Relaxed point defects in In2SiO5 (P-1)

Each is one defect in a periodic cell, named by the atoms that it adds and removes. Nearby atoms may have rearranged, and its site needn't be the most stable one. Unless it was free, the lattice is the bulk crystal's, which may come from another functional.

Si in place of one O atom (In24O59Si13, charge +6), loosely relaxed in r2SCAN+rVV10:
96
Lattice="1.1067 -8.7053 6.1305 4.1361 7.8318 6.1485 -8.8542 -0.4517 6.1456" pbc="T T T"
O -0.946 -1.211 2.078
O -2.893 0.281 3.175
In -0.591 2.54 3.627
O 1.067 -3.399 3.885
O -0.257 0.621 4.142
Si 1.294 0.097 4.439
O 2.14 1.493 4.671
O -3.878 -2.548 4.862
Si -2.35 -3.164 5.044
In -2.07 -0.003 5.107
Si 2.954 5.16 5.114
O -2.796 2.38 5.227
O -1.375 -1.91 5.44
O -6.416 -0.819 5.689
O -0.194 3.275 5.686
In 1.784 -2.935 5.788
O 1.268 -0.86 5.756
O -2.293 -4.231 6.287
In -1.926 -6.315 6.364
O 2.855 4.187 6.397
In -4.534 1.667 6.532
O -3.582 -0.165 6.585
O -0.97 0.929 6.826
O 1.235 -7.28 7.059
Si -0.077 2.286 7.073
O -7.41 -3 7.277
In -7.94 -0.952 7.297
In -0.217 -0.935 7.353
O 1.436 1.791 7.448
O 0.358 -3.018 7.452
O -6.284 1.687 7.591
O -4.566 -2.424 7.67
O 0.666 6.032 7.772
Si -3.632 -1.108 7.938
Si 1.738 7.286 7.981
In -1.555 -3.651 8.146
O -2.114 -1.672 8.244
O 4.103 2.488 8.333
O -3.624 2.562 8.272
O -0.618 3.098 8.394
In 3.737 4.596 8.417
O -1.183 -5.695 8.529
O -5.779 -5.26 8.585
O 1.786 -5.094 8.564
In -4.017 4.622 8.658
In -6.1 -3.09 8.935
In 1.906 -2.888 8.903
O 3.346 -0.402 9.131
In -0.558 5.122 9.135
O -7.002 -1.077 9.244
O -4.193 -0.218 9.18
O 0.588 -1.179 9.301
In -2.942 -6.63 9.36
In 2.372 1.745 9.358
In -5.3 1.743 9.454
O 2.129 3.952 9.762
In -7.378 -5.953 9.926
In -2.039 2.368 9.937
O -5.567 3.939 9.852
O -2.375 4.491 9.997
O -1.422 0.362 10.198
O -2.398 -4.064 10.331
Si -5.318 -8.621 10.464
Si 0.036 -0.298 10.564
O -4.277 -7.337 10.745
O -5.115 -3.184 10.762
O 1.05 0.957 10.788
O 2.527 -2.944 10.859
O 3.749 1.656 11.028
In 4.291 -0.355 11.062
O -3.934 1.864 11.063
In -3.313 -0.115 11.156
Si -3.642 -3.302 11.265
O -4.971 6.019 11.494
O -2.835 -2.009 11.706
Si -1.821 -4.772 11.81
O -0.033 -1.352 11.838
O -6.629 -5.473 12.022
O -1.259 2.846 12.009
In -1.65 4.94 12.035
In 0.962 -3.239 12.103
O -3.388 -4.521 12.429
In -5.518 1.62 12.558
O -4.806 -0.406 12.719
O -0.975 -3.805 12.8
O 2.807 -0.5 12.776
O -2.093 0.537 13.005
Si -6.664 -6.414 13.331
Si -1.199 1.87 13.316
In -1.509 -1.386 13.396
O -5.654 -2.848 13.54
O 0.364 1.35 13.634
Si -4.81 -1.47 13.936
O -3.31 -2.1 14.335
O -0.601 -1.6 15.285
O -2.651 -0.137 16.346

Si in place of one O atom (In24O59Si13, charge -2), loosely relaxed in r2SCAN+rVV10:
96
Lattice="1.1067 -8.7053 6.1305 4.1361 7.8318 6.1485 -8.8542 -0.4517 6.1456" pbc="T T T"
O -0.876 -1.206 2.043
O -2.983 0.176 3.061
In -0.737 2.822 3.911
O -0.238 0.789 4.088
Si 1.251 0.178 4.399
O -3.928 -2.619 4.745
O 2.223 1.479 4.661
Si -2.375 -3.12 4.97
In -2.124 0.124 5.019
O -2.772 2.095 4.972
Si 3.146 5.174 5.081
O -1.469 -1.803 5.269
O -6.36 -0.826 5.687
O 1.209 -0.789 5.697
In 1.849 -2.885 5.862
O 0.173 3.28 6.092
O -2.367 -4.161 6.219
In -2.053 -6.355 6.384
In -4.299 1.999 6.394
O 3.123 4.149 6.353
O -3.692 -0.069 6.533
O 1.386 -7.369 6.856
O -0.941 0.96 6.907
O 0.276 -2.978 7.207
In -7.831 -0.983 7.298
In -0.249 -0.948 7.317
Si 0.013 2.24 7.292
O -7.304 -3.032 7.378
O -6.116 1.596 7.451
O -4.631 -2.363 7.609
O 1.525 1.621 7.567
O 0.811 5.892 7.745
Si -3.685 -1.031 7.835
Si 1.76 7.227 7.937
O -2.182 -1.594 8.043
In -1.638 -3.69 8.144
O -1.292 -5.844 8.218
O -3.527 2.473 8.341
In -3.852 4.589 8.38
In 3.827 4.598 8.414
O 1.98 -5.323 8.545
O -5.941 -5.328 8.589
O -0.492 2.947 8.687
In -5.949 -3.165 9.037
In -0.705 5.169 9.034
In 1.575 -3.117 9.071
O 0.636 -0.843 9.217
O -4.241 -0.268 9.162
O 3.462 -0.262 9.201
O -7.01 -1.065 9.253
In -2.94 -6.473 9.397
In 2.416 1.727 9.425
In -5.287 1.767 9.38
O 2.233 3.956 9.747
O -3.44 -4.358 9.768
O -5.326 3.938 9.841
In -7.415 -5.974 10.035
In -2.095 2.337 10.03
O -7.74 -3.845 10.067
O -2.431 4.431 10.111
Si -0.596 -3.641 10.329
O -1.52 0.332 10.253
Si -5.289 -8.547 10.515
Si 0.009 -0.183 10.558
O -4.372 -7.216 10.756
O 0.932 1.168 10.799
O -5.181 -2.948 10.972
O 2.81 -2.822 10.953
In -3.404 -0.357 11.132
In 4.317 -0.423 11.139
O 3.729 1.639 11.1
O -3.953 1.674 11.078
Si -3.666 -3.594 11.194
O -2.753 -2.261 11.518
O -4.732 6.002 11.54
O 0.062 -1.061 11.919
O -6.595 -5.493 12.021
In -1.65 4.916 12.013
In 1 -3.274 12.08
O -1.354 2.783 12.098
O -3.586 -4.578 12.491
In -5.505 1.556 12.579
O 2.846 -0.563 12.723
O -4.879 -0.519 12.74
O -2.228 0.44 13.052
Si -6.533 -6.507 13.297
In -1.462 -1.456 13.382
Si -1.314 1.76 13.368
O -0.915 -3.47 13.54
O 0.217 1.261 13.673
O -5.884 -2.801 13.811
Si -4.885 -1.522 14.03
O -3.381 -2.116 14.299
O -4.716 2.027 14.501
O -0.583 -1.489 15.354
O -2.67 -0.156 16.377

Si in place of one O atom (In24O59Si13, charge +3, atomic moments summing to 0.6 μB), loosely relaxed in r2SCAN+rVV10:
96
Lattice="1.1067 -8.7053 6.1305 4.1361 7.8318 6.1485 -8.8542 -0.4517 6.1456" pbc="T T T"
O -0.973 -1.197 2.064
O -2.977 0.265 3.126
O 1.103 -3.388 3.922
O -0.263 0.875 4.165
Si 1.233 0.197 4.437
O 2.17 1.531 4.69
O -3.918 -2.586 4.752
Si -2.379 -3.124 4.99
In -2.064 0.121 5.048
Si 3.084 5.215 5.114
O -2.712 2.334 5.189
O -1.453 -1.829 5.381
O -6.36 -0.802 5.688
O 1.188 -0.816 5.717
In 1.819 -2.921 5.84
O -2.336 -4.194 6.229
O -0.586 3.278 6.179
In -1.943 -6.303 6.374
O 2.949 4.199 6.37
O -3.597 -0.11 6.549
In -4.47 1.794 6.453
O 1.309 -7.346 6.878
O -0.999 0.865 6.993
In -7.905 -0.968 7.294
In -0.258 -1.02 7.322
O 0.276 -3.072 7.401
O -7.347 -3.002 7.36
Si -0.137 2.185 7.374
O -6.214 1.625 7.522
O 1.441 1.814 7.48
O -4.606 -2.371 7.641
O 0.633 6.013 7.635
Si -3.651 -1.061 7.882
Si 1.684 7.271 7.946
In -1.681 -3.673 8.151
O -2.154 -1.651 8.198
O -3.589 2.544 8.284
O -1.163 -5.728 8.394
In 3.786 4.625 8.419
O 1.885 -5.225 8.495
O -5.823 -5.298 8.614
In -3.949 4.62 8.613
O -0.532 2.93 8.764
In -6.018 -3.096 9.027
In 1.708 -3.06 9.035
In -0.653 5.118 9.012
O 3.43 -0.262 9.115
O -4.229 -0.231 9.157
O 0.585 -1.102 9.27
O -7.057 -1.029 9.268
In -2.941 -6.467 9.375
In -5.294 1.742 9.419
In 2.398 1.77 9.385
O -3.08 -4.26 9.668
O 2.198 3.978 9.743
In 0.431 -5.81 9.861
O -5.475 3.931 9.874
In -7.385 -5.969 9.961
In -2.098 2.36 10.103
O -2.416 4.475 10.08
O -1.471 0.347 10.234
Si -5.299 -8.609 10.461
Si 0.017 -0.252 10.542
O -4.28 -7.312 10.708
O 1.023 1.012 10.782
O -5.088 -3.148 10.934
O 2.796 -2.653 10.888
O 3.753 1.657 11.047
Si -3.517 -3.514 11.057
In 4.288 -0.4 11.079
In -3.35 -0.293 11.12
O -3.943 1.736 11.074
O -2.641 -2.2 11.428
O -4.758 6.021 11.513
In 0.967 -3.138 11.818
O -0.012 -1.253 11.852
O -6.574 -5.49 11.995
In -1.633 4.958 12.027
Si -1.231 -4.83 12.068
O -1.312 2.834 12.094
O -3.06 -4.608 12.265
In -5.495 1.601 12.565
O -4.854 -0.497 12.659
O 2.823 -0.483 12.758
O -2.136 0.478 13.03
Si -6.61 -6.493 13.264
O -0.999 -3.713 13.379
In -1.518 -1.462 13.363
Si -1.234 1.81 13.361
O 0.33 1.315 13.629
O -5.845 -2.816 13.704
Si -4.885 -1.496 13.944
O -3.385 -2.151 14.212
O -4.732 2.056 14.471
O -0.64 -1.606 15.285
O -2.648 -0.155 16.334

Si in place of one O atom (In24O59Si13, charge +1, atomic moments summing to 0.7 μB), loosely relaxed in r2SCAN+rVV10:
96
Lattice="1.1067 -8.7053 6.1305 4.1361 7.8318 6.1485 -8.8542 -0.4517 6.1456" pbc="T T T"
O -0.94 -1.237 2.019
O -2.986 0.16 3.052
O -0.236 0.739 4.084
Si 1.261 0.147 4.4
O 2.232 1.448 4.663
O -3.893 -2.624 4.792
O -2.66 2.16 4.938
Si -2.349 -3.146 5.046
In -2.105 0.103 5.013
Si 3.064 5.156 5.064
O -1.428 -1.825 5.329
O 1.233 -0.842 5.695
O -6.393 -0.803 5.771
In 1.837 -2.922 5.86
O 0.062 3.054 5.939
O -2.299 -4.157 6.332
O 3.015 4.139 6.341
In -1.917 -6.272 6.435
In -4.235 2.019 6.425
O -3.684 -0.042 6.52
O 1.367 -7.36 6.865
O -0.971 0.863 6.943
In -0.266 -1.044 7.242
O -7.353 -3.047 7.34
In -7.911 -1 7.309
Si -0.018 2.139 7.276
O 0.334 -3.067 7.362
O -6.12 1.671 7.486
O -4.639 -2.343 7.625
O 1.514 1.607 7.577
O 0.73 5.901 7.658
Si -3.689 -1.013 7.831
Si 1.71 7.21 7.89
O -2.191 -1.591 8.032
O -3.514 2.516 8.349
O -1.194 -5.763 8.369
In -1.627 -3.644 8.351
In -3.867 4.615 8.413
In 3.796 4.58 8.402
O -5.846 -5.31 8.57
O 1.883 -5.322 8.569
O -0.508 2.993 8.588
In 1.701 -3.161 9.033
In -6.019 -3.105 9.006
In -0.66 5.185 9.07
O -7.019 -1.086 9.239
O 0.61 -1.03 9.195
O -4.213 -0.259 9.182
O 3.455 -0.264 9.169
In -2.925 -6.573 9.39
In -5.265 1.754 9.397
In 2.442 1.755 9.427
O -3.287 -4.449 9.785
O -5.39 3.95 9.813
O 2.239 3.935 9.806
In -7.363 -5.956 9.994
In 0.334 -5.938 9.979
In -2.099 2.417 10.016
O -7.744 -3.854 10.064
O -1.503 0.429 10.078
O -2.416 4.496 10.109
Si -0.011 -0.133 10.393
Si -5.256 -8.51 10.627
Si -1.019 -2.726 10.745
O -4.33 -7.175 10.835
O 1.007 1.036 10.826
O -5.156 -3.008 10.931
O 2.666 -2.914 10.913
In 4.327 -0.382 11.116
In -3.329 -0.297 11.133
O -3.926 1.719 11.089
O 3.765 1.663 11.09
Si -3.71 -3.706 11.156
O -2.637 -2.385 11.338
O -4.851 6.006 11.523
O -0.381 -1.276 11.55
O -6.603 -5.489 12.036
In -1.64 4.942 12.03
In 0.921 -3.605 12.079
O -1.265 2.809 12.061
O -3.554 -4.577 12.499
In -5.505 1.552 12.563
O -4.805 -0.53 12.681
O 2.799 -0.524 12.709
O -2.136 0.466 12.982
Si -6.546 -6.506 13.307
Si -1.224 1.803 13.334
O -0.936 -3.344 13.579
O 0.294 1.19 13.63
In -1.431 -1.316 13.671
O -5.825 -2.811 13.755
Si -4.868 -1.503 13.994
O -3.355 -2.084 14.264
O -4.701 2.022 14.479
O -0.47 -1.454 15.494
O -2.619 -0.141 16.359

Si in place of one O atom (In24O59Si13, charge +5, atomic moments summing to 0.6 μB), loosely relaxed in r2SCAN+rVV10:
96
Lattice="1.1067 -8.7053 6.1305 4.1361 7.8318 6.1485 -8.8542 -0.4517 6.1456" pbc="T T T"
O -0.96 -1.22 2.079
O -2.936 0.215 3.175
In -0.607 2.757 3.773
O 1.066 -3.388 3.888
O -0.259 0.752 4.107
Si 1.26 0.145 4.418
O 2.174 1.487 4.683
O -3.889 -2.581 4.835
Si -2.355 -3.16 5.044
In -2.019 0.031 5.079
Si 2.992 5.165 5.12
O -2.784 2.404 5.226
O -1.393 -1.893 5.424
O -6.409 -0.827 5.669
O 1.209 -0.836 5.72
In 1.767 -2.916 5.798
O -0.039 3.259 5.842
O -2.298 -4.214 6.298
In -1.935 -6.309 6.378
O 2.91 4.178 6.396
In -4.502 1.676 6.521
O -3.551 -0.163 6.565
O 1.272 -7.311 6.934
O -0.959 0.929 6.856
Si -0.027 2.252 7.159
O -7.404 -3.001 7.274
In -7.949 -0.961 7.282
O 0.342 -3.021 7.435
In -0.228 -0.947 7.36
O 1.474 1.7 7.509
O -6.268 1.661 7.561
O -4.582 -2.407 7.654
O 0.648 6.007 7.706
Si -3.626 -1.106 7.919
Si 1.715 7.259 7.963
In -1.548 -3.672 8.186
O -2.118 -1.683 8.238
O -3.62 2.545 8.282
O 4.122 2.491 8.343
In 3.739 4.595 8.422
O -1.218 -5.732 8.499
O 1.827 -5.144 8.529
O -0.564 3.041 8.496
O -5.788 -5.245 8.587
In -4.008 4.611 8.619
In -6.109 -3.067 8.937
In 1.84 -2.96 8.945
In -0.555 5.116 9.097
O -7.04 -1.052 9.231
O 3.383 -0.36 9.162
O -4.192 -0.223 9.165
In -2.939 -6.669 9.333
O 0.6 -1.157 9.3
In -5.308 1.747 9.438
In 2.396 1.738 9.396
O 2.152 3.946 9.773
In -7.369 -5.945 9.935
O -5.53 3.932 9.865
In -2.04 2.362 9.963
O -2.373 4.489 9.979
O -1.432 0.352 10.202
O -2.518 -4.082 10.281
Si -5.31 -8.624 10.45
Si 0.034 -0.291 10.568
O -4.267 -7.343 10.736
O -5.159 -3.107 10.789
O 1.037 0.972 10.806
O 2.592 -2.904 10.87
In 4.311 -0.343 11.089
In -3.328 -0.139 11.149
O 3.757 1.675 11.053
O -3.932 1.846 11.062
Si -3.684 -3.309 11.267
O -4.934 6.027 11.509
Si -1.828 -4.732 11.749
O -2.832 -2.03 11.693
O -0.041 -1.338 11.842
O -6.615 -5.463 12.007
In 0.923 -3.265 12.007
O -1.277 2.848 12.018
In -1.646 4.947 12.016
O -3.408 -4.523 12.414
In -5.51 1.606 12.573
O -4.815 -0.429 12.728
O -1.004 -3.825 12.824
O 2.81 -0.496 12.781
O -2.122 0.542 13.012
Si -6.651 -6.444 13.294
Si -1.219 1.869 13.323
In -1.523 -1.384 13.389
O -5.721 -2.824 13.59
O 0.335 1.332 13.623
Si -4.832 -1.474 13.965
O -3.328 -2.115 14.325
O -0.602 -1.605 15.269
O -2.637 -0.133 16.319

Si in place of one O atom (In24O59Si13, charge -1, atomic moments summing to 0.6 μB), loosely relaxed in r2SCAN+rVV10:
96
Lattice="1.1067 -8.7053 6.1305 4.1361 7.8318 6.1485 -8.8542 -0.4517 6.1456" pbc="T T T"
O -0.881 -1.201 2.056
O -2.978 0.179 3.068
O 1.097 -3.38 3.919
O -0.234 0.816 4.092
Si 1.249 0.188 4.407
O 2.232 1.48 4.663
O -3.924 -2.611 4.757
Si -2.372 -3.115 4.967
In -2.096 0.133 5.026
O -2.721 2.137 4.955
Si 3.099 5.153 5.06
O -1.458 -1.809 5.294
O -6.389 -0.829 5.695
O 1.191 -0.791 5.703
In 1.826 -2.878 5.855
O 0.074 3.259 6.05
O -2.357 -4.179 6.202
O 3.083 4.143 6.343
In -2.029 -6.365 6.378
In -4.27 2.017 6.396
O -3.682 -0.053 6.521
O 1.388 -7.35 6.853
O -0.941 0.932 6.931
O 0.302 -3.004 7.3
In -7.861 -0.976 7.298
Si -0.003 2.234 7.282
O -7.327 -3.022 7.362
In -0.241 -0.964 7.353
O -6.11 1.626 7.455
O -4.632 -2.358 7.604
O 1.518 1.639 7.553
O 0.812 5.89 7.746
Si -3.687 -1.024 7.822
Si 1.758 7.228 7.936
O -2.186 -1.599 8.033
In -1.71 -3.701 8.132
O -1.276 -5.841 8.235
O -3.508 2.474 8.342
In -3.848 4.589 8.392
In 3.813 4.601 8.398
O 1.958 -5.301 8.536
O -5.916 -5.296 8.585
O -0.488 2.954 8.677
In 1.661 -3.171 9.037
In -5.982 -3.121 9.028
In -0.701 5.174 9.051
O -4.232 -0.269 9.158
O 3.448 -0.261 9.192
O -7.022 -1.055 9.254
O 0.623 -1.021 9.292
In -2.942 -6.508 9.392
In -5.264 1.747 9.378
In 2.423 1.754 9.414
O 2.227 3.964 9.74
O -3.384 -4.384 9.803
O -5.35 3.929 9.821
In -7.397 -5.952 10.016
In 0.339 -5.865 9.996
In -2.075 2.33 10.03
O -2.432 4.431 10.11
O -1.484 0.314 10.247
Si -0.661 -3.536 10.327
Si -5.281 -8.542 10.532
Si 0.027 -0.232 10.592
O -4.347 -7.222 10.779
O 0.973 1.103 10.776
O 2.721 -2.913 10.9
O -5.191 -2.969 10.959
In -3.374 -0.361 11.126
In 4.334 -0.381 11.124
O -3.93 1.67 11.073
O 3.741 1.664 11.09
Si -3.684 -3.603 11.205
O -2.753 -2.277 11.516
O -4.819 6.005 11.527
O -6.597 -5.472 12.019
O 0.065 -1.073 11.974
In -1.657 4.917 12.011
In 0.951 -3.291 12.12
O -1.335 2.79 12.085
O -3.587 -4.577 12.507
In -5.487 1.55 12.569
O 2.855 -0.569 12.716
O -4.858 -0.52 12.729
O -2.214 0.459 13.06
Si -6.524 -6.493 13.285
In -1.471 -1.436 13.426
Si -1.298 1.78 13.364
O -0.906 -3.458 13.54
O 0.24 1.285 13.662
O -5.865 -2.797 13.784
Si -4.874 -1.512 14.024
O -3.376 -2.113 14.316
O -4.708 2.035 14.489
O -0.566 -1.483 15.373
O -2.652 -0.134 16.37

Si in place of one In atom (In23O60Si13, charge +1), loosely relaxed in r2SCAN+rVV10:
96
Lattice="1.1067 -8.7053 6.1305 4.1361 7.8318 6.1485 -8.8542 -0.4517 6.1456" pbc="T T T"
O -0.951 -1.192 2.031
O -3.037 0.132 3.05
O 1.083 -3.344 3.924
O -0.232 0.794 4.097
Si 1.251 0.162 4.423
O 2.221 1.464 4.666
O -3.907 -2.611 4.772
O -2.683 2.129 4.93
Si 2.867 5.108 4.902
Si -2.357 -3.123 5.047
In -2.112 0.093 4.996
O -1.44 -1.813 5.409
O -6.498 -0.831 5.715
O 1.198 -0.837 5.721
In 1.854 -2.887 5.881
O -0.129 3.261 5.91
O 2.875 4.142 6.232
O -2.28 -4.144 6.321
In -1.98 -6.267 6.402
In -4.263 1.983 6.424
O -3.631 -0.086 6.583
O -0.938 0.906 6.91
O 1.355 -7.227 7.051
Si -0.047 2.253 7.202
O -7.39 -2.983 7.325
In -0.257 -0.983 7.349
In -7.936 -0.922 7.335
O 0.397 -3.029 7.527
O 1.49 1.716 7.496
O -4.631 -2.383 7.611
O -6.159 1.811 7.564
O 0.731 5.906 7.571
O 2.759 -2.399 7.92
Si -3.655 -1.084 7.872
Si 1.681 7.22 7.87
O -2.149 -1.685 8.166
O 4.117 2.526 8.309
In 3.748 4.618 8.31
O -1.188 -5.777 8.353
In -1.613 -3.695 8.382
O -3.46 2.414 8.351
In -3.844 4.525 8.414
O -5.87 -5.286 8.594
O 1.808 -4.948 8.552
O -0.487 2.986 8.6
In -6.033 -3.081 9.016
Si 1.46 -3.121 8.959
In -0.654 5.183 9.012
O -4.213 -0.323 9.202
O 3.406 -0.203 9.207
O 0.695 -1.286 9.307
O -7.024 -1.062 9.26
In -2.939 -6.546 9.405
In -5.201 1.691 9.418
In 2.386 1.805 9.401
O -3.089 -4.334 9.83
O -5.368 3.866 9.769
O 2.231 3.991 9.788
O 0.066 -3.722 9.91
In -7.412 -5.898 10.001
In 0.287 -5.902 9.975
In -2.001 2.294 10.025
O -2.385 4.415 10.068
O -1.396 0.249 10.198
O 2.411 -3.141 10.486
Si -5.323 -8.544 10.551
Si 0.089 -0.369 10.556
O -4.318 -7.271 10.814
O 1.048 0.945 10.771
O -5.123 -3.081 10.943
In 4.299 -0.298 11.126
O -3.887 1.631 11.113
O 3.738 1.738 11.085
Si -3.576 -3.602 11.218
In -3.337 -0.384 11.164
O -5.168 6.008 11.447
O -2.652 -2.28 11.519
O 0.015 -1.299 11.886
O -6.628 -5.422 12.047
In 0.672 -3.325 11.962
In -1.679 4.921 12.004
O -1.302 2.783 12.074
O -3.518 -4.61 12.493
In -5.494 1.536 12.553
O -4.93 -0.631 12.749
O 2.815 -0.48 12.72
O -2.153 0.446 13.06
Si -6.569 -6.338 13.387
Si -1.255 1.788 13.365
O -0.901 -3.482 13.468
In -1.55 -1.478 13.455
O 0.301 1.302 13.659
Si -4.978 -1.564 14.101
O -3.484 -2.212 14.31
O -0.645 -1.516 15.388
O -2.677 -0.083 16.41

In in place of one O atom (In25O59Si12, charge +1), loosely relaxed in r2SCAN+rVV10:
96
Lattice="1.1067 -8.7053 6.1305 4.1361 7.8318 6.1485 -8.8542 -0.4517 6.1456" pbc="T T T"
O -0.882 -1.196 2.019
O -2.99 0.173 3.081
O 1.063 -3.413 3.954
O -0.261 0.724 4.112
Si 1.245 0.147 4.441
O -3.934 -2.65 4.725
O 2.197 1.477 4.669
O -2.729 2.125 4.938
Si -2.401 -3.165 5.038
In -2.128 0.077 5.046
O -1.48 -1.855 5.389
O 1.176 -0.835 5.743
O -6.273 -0.756 5.794
In 0.761 5.046 5.83
In 1.765 -2.918 5.906
O -0.139 3.085 5.894
O 2.914 4.308 6.178
O -2.34 -4.188 6.315
In -1.959 -6.317 6.395
In -4.327 1.95 6.413
O -3.645 -0.084 6.578
O 1.325 -7.34 6.972
O -0.989 0.836 6.957
Si -0.081 2.154 7.228
In -0.313 -1.056 7.33
In -7.816 -0.942 7.333
O -7.352 -3.039 7.357
O 0.295 -3.064 7.499
O 1.492 1.742 7.497
O -4.654 -2.374 7.616
O -6.199 1.752 7.554
O 0.834 5.883 7.731
Si -3.696 -1.068 7.876
Si 1.758 7.244 7.942
O -2.205 -1.674 8.181
O -1.238 -5.821 8.34
In -1.691 -3.723 8.34
O -3.504 2.46 8.293
O 4.102 2.553 8.287
In 3.799 4.635 8.454
O -5.912 -5.332 8.593
O -0.537 2.974 8.57
O 1.742 -5.243 8.667
In -0.691 5.148 8.946
In -6.033 -3.151 9.008
O 3.486 -0.155 9.071
In 1.721 -2.992 9.164
O -4.248 -0.277 9.19
O -7.019 -1.095 9.292
O 0.594 -1.038 9.266
In -2.985 -6.552 9.381
In -5.241 1.724 9.401
In 2.401 1.752 9.388
O -3.378 -4.396 9.714
O -5.229 3.936 9.758
O 2.227 3.936 9.802
In -7.421 -5.971 10.036
In 0.221 -5.996 9.966
In -2.09 2.38 10.001
O -2.409 4.48 10.011
O -1.497 0.376 10.179
Si -0.012 -0.215 10.536
Si -5.283 -8.547 10.589
O 3.239 -2.405 10.644
O -4.366 -7.203 10.794
O 0.991 1.042 10.809
O -5.263 -3.059 10.94
Si -3.769 -3.654 11.122
In -0.796 -3.328 11.116
In 4.296 -0.458 11.066
In -3.33 -0.334 11.127
O 3.737 1.615 11.063
O -3.928 1.72 11.082
Si -5.451 4.852 11.071
O -2.782 -2.345 11.367
O -4.462 6.047 11.525
O -0.183 -1.258 11.779
In -1.667 4.956 11.979
O -6.7 -5.469 12.115
O -1.332 2.824 12.067
O -3.568 -4.624 12.409
In -5.491 1.573 12.541
O -4.852 -0.517 12.624
O 2.82 -0.543 12.732
O -2.206 0.488 13.008
O -0.956 -3.4 13.342
Si -1.287 1.811 13.34
Si -6.646 -6.452 13.408
In -1.427 -1.319 13.564
O 0.248 1.235 13.626
O -5.864 -2.775 13.754
Si -4.869 -1.48 13.943
O -3.364 -2.093 14.224
In -2.74 -4.126 14.384
O -0.549 -1.514 15.434
O -2.651 -0.152 16.401

In in place of one O atom (In25O59Si12, charge +3), loosely relaxed in r2SCAN+rVV10:
96
Lattice="1.1067 -8.7053 6.1305 4.1361 7.8318 6.1485 -8.8542 -0.4517 6.1456" pbc="T T T"
O 0.337 1.238 1.345
O -0.88 -1.135 2.167
O -3.018 0.208 3.076
In 0.267 0.338 3.738
O -3.853 -2.509 4.745
Si -2.323 -3.065 5.05
O -2.863 2.187 4.972
In -2.412 0.128 5.134
Si 2.943 5.148 5.052
O -1.427 -1.697 5.34
O -6.344 -0.849 5.659
O 1.351 -1.011 5.768
In 1.634 -3.161 5.93
O -0.074 3.302 5.892
O -2.298 -4.08 6.319
In -1.93 -6.212 6.42
In -4.416 2.154 6.424
O 2.982 4.198 6.368
O -3.77 0.026 6.715
O -0.906 0.94 6.783
In -7.93 -1.096 6.993
Si -0.015 2.278 7.159
O -7.352 -3.052 7.318
In -0.27 -0.954 7.286
O 0.156 -3.024 7.4
O 1.524 1.744 7.436
O -4.631 -2.367 7.633
O -6.13 1.798 7.612
O 0.776 5.948 7.616
Si 1.712 7.26 7.922
Si -3.721 -1.036 7.951
O -2.191 -1.575 8.19
O -3.511 2.551 8.331
O -1.332 -5.703 8.396
In -1.695 -3.602 8.448
In 3.813 4.603 8.416
O -5.858 -5.398 8.588
O -0.448 3.02 8.561
O 1.777 -5.21 8.726
O 3.358 -0.223 8.946
In -5.975 -3.286 8.961
In 1.555 -3.064 9.039
In -0.64 5.241 8.999
O 0.65 -1.023 9.211
O -4.282 -0.33 9.323
In -3.074 -6.47 9.386
In 2.334 1.847 9.357
O -6.841 -1.277 9.484
In -5.19 1.774 9.457
O -3.385 -4.183 9.787
O -5.425 3.948 9.834
O 2.286 4.018 9.814
In -1.997 2.442 9.946
In -7.426 -6.079 9.993
In 0.102 -5.855 10.071
O -7.705 -3.973 10.069
O -0.203 -3.755 10.112
O -1.353 0.44 10.139
O -2.375 4.523 10.061
Si -5.333 -8.546 10.514
Si 0.1 -0.231 10.52
O -4.438 -7.195 10.794
O 1.084 1.041 10.811
O 2.555 -2.899 10.89
O -5.241 -2.675 10.924
In 4.039 -0.469 10.909
O -6.391 0.691 10.872
Si -6.173 -1.007 11.049
O 3.717 1.609 11.023
In -3.108 -0.209 11.099
O -3.832 1.769 11.105
Si -3.672 -3.406 11.205
O -2.663 -2.169 11.486
O -4.985 6.032 11.475
O 0.004 -1.215 11.813
In 0.668 -3.277 11.998
In -1.55 4.921 11.989
O -1.271 2.815 12.055
O -6.771 -5.661 12.16
O -5.019 -0.682 12.436
O -3.689 -4.435 12.459
In -5.436 1.66 12.544
O 2.898 -0.463 12.755
O -2.188 0.47 13.004
Si -1.236 1.781 13.306
In -1.475 -1.424 13.41
O -0.906 -3.44 13.471
Si -6.6 -6.497 13.551
O 0.292 1.245 13.598
O -5.897 -2.928 13.714
Si -4.965 -1.604 13.874
O -3.435 -2.07 14.212
In -2.782 -4.063 14.542
O -4.72 2.029 14.465
O -0.602 -1.436 15.335
O -2.757 -0.236 16.479
